Relaxed structures: F-43m BAs(110) on Pn-3m Cu2O(110)

3 cells of BAs(110) on 2 of Cu2O(110), with [1-1-2] along [1-10]; the film is strained by +2.4% and +2.4% in the plane and −0.5% along its normal. The learned potential PET-MAD placed the film on the substrate, for up to three pairs of terminations. DFT then relaxed up to 6 Å on each side of the interface, with the rest of the substrate held and the rest of the film rigid, and the same atoms of each slab alone.

The interface (42 As, 42 B, 64 Cu and 32 O atoms), relaxed in r2SCAN+rVV10:
180
Lattice="0 5.996 0 -8.4796 0 0 0 0 60.48" pbc="T T F"
Cu -6.662 3.002 7.097
Cu -2.422 3.002 7.097
O -6.235 0.005 7.779
O -1.995 0.005 7.779
O -8.43 3.002 7.75
O -4.191 3.002 7.75
Cu -5.117 1.411 7.908
Cu -0.877 1.411 7.908
Cu -5.115 4.595 7.912
Cu -0.875 4.595 7.912
Cu -7.337 0.005 9.226
Cu -3.097 0.005 9.226
Cu -7.556 2.997 9.413
Cu -3.316 2.997 9.413
O -8.429 0.005 10.726
O -4.189 0.005 10.726
Cu -5.24 1.518 10.769
Cu -1 1.518 10.769
O -6.327 3.004 10.793
O -2.087 3.004 10.793
Cu -5.236 4.486 10.764
Cu -0.996 4.486 10.764
Cu -7.42 0 12.248
Cu -3.18 0 12.248
Cu -7.42 2.998 12.248
Cu -3.18 2.998 12.248
O -6.36 0 13.747
O -2.12 0 13.747
Cu -5.3 1.499 13.747
Cu -1.06 1.499 13.747
O -4.24 2.998 13.747
O 0 2.998 13.747
Cu -5.3 4.497 13.747
Cu -1.06 4.497 13.747
Cu -7.42 0 15.246
Cu -3.18 0 15.246
Cu -7.42 2.998 15.246
Cu -3.18 2.998 15.246
O -4.24 0 16.745
O 0 0 16.745
Cu -5.3 1.499 16.745
Cu -1.06 1.499 16.745
O -6.36 2.998 16.745
O -2.12 2.998 16.745
Cu -5.3 4.497 16.745
Cu -1.06 4.497 16.745
Cu -7.42 0 18.244
Cu -3.18 0 18.244
Cu -7.42 2.998 18.244
Cu -3.18 2.998 18.244
O -6.36 0 19.743
O -2.12 0 19.743
Cu -5.3 1.499 19.743
Cu -1.06 1.499 19.743
O -4.24 2.998 19.743
O 0 2.998 19.743
Cu -5.3 4.497 19.743
Cu -1.06 4.497 19.743
Cu -7.42 0 21.242
Cu -3.18 0 21.242
Cu -7.42 2.998 21.242
Cu -3.18 2.998 21.242
O -4.24 0 22.741
O 0 0 22.741
Cu -5.3 1.499 22.741
Cu -1.06 1.499 22.741
O -6.36 2.998 22.741
O -2.12 2.998 22.741
Cu -5.3 4.497 22.741
Cu -1.06 4.497 22.741
Cu -7.42 0 24.24
Cu -3.18 0 24.24
Cu -7.42 2.998 24.24
Cu -3.18 2.998 24.24
O -6.316 0.018 25.693
Cu -5.264 1.528 25.746
Cu -1.099 1.487 25.721
O -0.065 2.994 25.665
Cu -1.101 4.502 25.714
O -4.186 3.019 25.778
Cu -5.262 4.508 25.751
O -2.161 5.994 25.757
Cu -3.307 0.034 27.2
Cu -7.418 0.053 27.163
Cu -7.482 2.999 27.154
Cu -3.13 2.989 27.303
Cu -1.069 1.504 28.64
Cu -5.417 1.602 28.568
O -6.488 3.054 28.64
Cu -1.069 4.472 28.577
Cu -5.498 4.555 28.619
O -8.473 5.986 28.646
O -4.416 0.063 28.668
O -2.097 2.992 28.791
Cu -2.902 5.792 29.782
Cu -7.308 5.378 30.097
As -7.133 2.167 31.346
As -4.314 4.146 31.391
As -1.453 0.197 31.528
B -6.403 4.184 31.481
B -3.509 0.001 31.8
B -0.62 2.036 31.811
B -6.479 1.188 33.134
As -4.378 1.236 33.119
B -3.634 3.188 33.137
As -1.538 3.226 33.14
As -7.156 5.195 33.13
B -0.762 5.149 33.197
B -3.636 0.188 34.813
As -1.522 0.199 34.821
As -7.168 2.201 34.809
B -0.793 2.178 34.824
B -6.445 4.181 34.819
As -4.341 4.196 34.809
B -6.458 1.192 36.492
As -4.344 1.2 36.492
B -3.631 3.191 36.492
As -1.518 3.199 36.492
As -7.171 5.198 36.492
B -0.805 5.19 36.492
B -3.631 0.193 38.174
As -1.518 0.201 38.173
As -7.171 2.2 38.173
B -0.805 2.192 38.174
B -6.458 4.191 38.174
As -4.344 4.198 38.173
B -6.458 1.192 39.855
As -4.344 1.2 39.855
B -3.631 3.191 39.855
As -1.518 3.199 39.855
As -7.171 5.198 39.855
B -0.805 5.19 39.855
B -3.631 0.193 41.537
As -1.518 0.201 41.537
As -7.171 2.2 41.537
B -0.805 2.192 41.537
B -6.458 4.191 41.537
As -4.344 4.198 41.537
B -6.458 1.192 43.219
As -4.344 1.2 43.219
B -3.631 3.191 43.219
As -1.518 3.199 43.219
As -7.171 5.198 43.219
B -0.805 5.19 43.219
B -3.631 0.193 44.901
As -1.518 0.201 44.901
As -7.171 2.2 44.901
B -0.805 2.192 44.901
B -6.458 4.191 44.901
As -4.344 4.198 44.901
B -6.458 1.192 46.583
As -4.344 1.2 46.583
B -3.631 3.191 46.583
As -1.518 3.199 46.583
As -7.171 5.198 46.583
B -0.805 5.19 46.583
B -3.631 0.193 48.265
As -1.518 0.201 48.265
As -7.171 2.2 48.265
B -0.805 2.192 48.265
B -6.458 4.191 48.265
As -4.344 4.198 48.265
B -6.452 1.184 49.935
As -4.337 1.195 49.943
B -3.625 3.183 49.935
As -1.511 3.194 49.943
As -7.164 5.192 49.943
B -0.799 5.182 49.935
B -3.629 0.194 51.632
As -1.539 0.238 51.63
As -7.192 2.237 51.63
B -0.802 2.192 51.632
B -6.455 4.191 51.632
As -4.365 4.236 51.63
B -6.303 0.984 52.901
B -3.477 2.983 52.901
B -0.65 4.982 52.901
As -4.318 1.173 53.403
As -1.491 3.171 53.403
As -7.144 5.17 53.403

The strained slab of F-43m BAs(110) alone (42 As and 42 B atoms), relaxed in r2SCAN+rVV10:
84
Lattice="0 5.996 0 -8.4796 0 0 0 0 35.84" pbc="T T F"
As -1.509 0.179 6.889
As -7.162 2.177 6.889
As -4.335 4.176 6.889
B -0.668 1.988 7.407
B -6.321 3.986 7.406
B -3.494 5.984 7.407
B -6.478 1.21 8.671
As -4.387 1.252 8.672
B -3.652 3.209 8.672
As -1.561 3.251 8.672
As -7.215 5.249 8.671
B -0.826 5.208 8.671
As -1.534 0.216 10.349
As -7.187 2.214 10.348
As -4.362 4.213 10.349
B -3.644 0.2 10.361
B -0.817 2.199 10.36
B -6.471 4.198 10.36
B -6.478 1.209 12.031
As -4.364 1.217 12.031
B -3.651 3.207 12.031
As -1.538 3.215 12.031
As -7.191 5.214 12.031
B -0.825 5.206 12.031
B -3.651 0.209 13.713
As -1.538 0.217 13.713
As -7.191 2.216 13.713
B -0.825 2.208 13.713
B -6.478 4.207 13.713
As -4.364 4.215 13.713
B -6.478 1.209 15.395
As -4.364 1.217 15.395
B -3.651 3.207 15.395
As -1.538 3.215 15.395
As -7.191 5.214 15.395
B -0.825 5.206 15.395
B -3.651 0.209 17.077
As -1.538 0.217 17.077
As -7.191 2.216 17.077
B -0.825 2.208 17.077
B -6.478 4.207 17.077
As -4.364 4.215 17.077
B -6.478 1.209 18.759
As -4.364 1.217 18.759
B -3.651 3.207 18.759
As -1.538 3.215 18.759
As -7.191 5.214 18.759
B -0.825 5.206 18.759
B -3.651 0.209 20.441
As -1.538 0.217 20.441
As -7.191 2.216 20.441
B -0.825 2.208 20.441
B -6.478 4.207 20.441
As -4.364 4.215 20.441
B -6.478 1.209 22.122
As -4.364 1.217 22.122
B -3.651 3.207 22.122
As -1.538 3.215 22.122
As -7.191 5.214 22.122
B -0.825 5.206 22.122
B -3.651 0.209 23.804
As -1.538 0.217 23.804
As -7.191 2.216 23.804
B -0.825 2.208 23.804
B -6.478 4.207 23.804
As -4.364 4.215 23.804
B -6.472 1.201 25.475
As -4.357 1.211 25.482
B -3.645 3.199 25.475
As -1.531 3.21 25.482
As -7.184 5.208 25.482
B -0.819 5.198 25.475
B -3.649 0.21 27.172
As -1.559 0.255 27.169
B -0.822 2.208 27.172
As -7.212 2.253 27.169
B -6.475 4.207 27.172
As -4.386 4.252 27.169
B -6.323 1 28.441
B -3.497 2.999 28.441
B -0.67 4.998 28.441
As -4.338 1.189 28.943
As -1.511 3.188 28.943
As -7.164 5.186 28.943
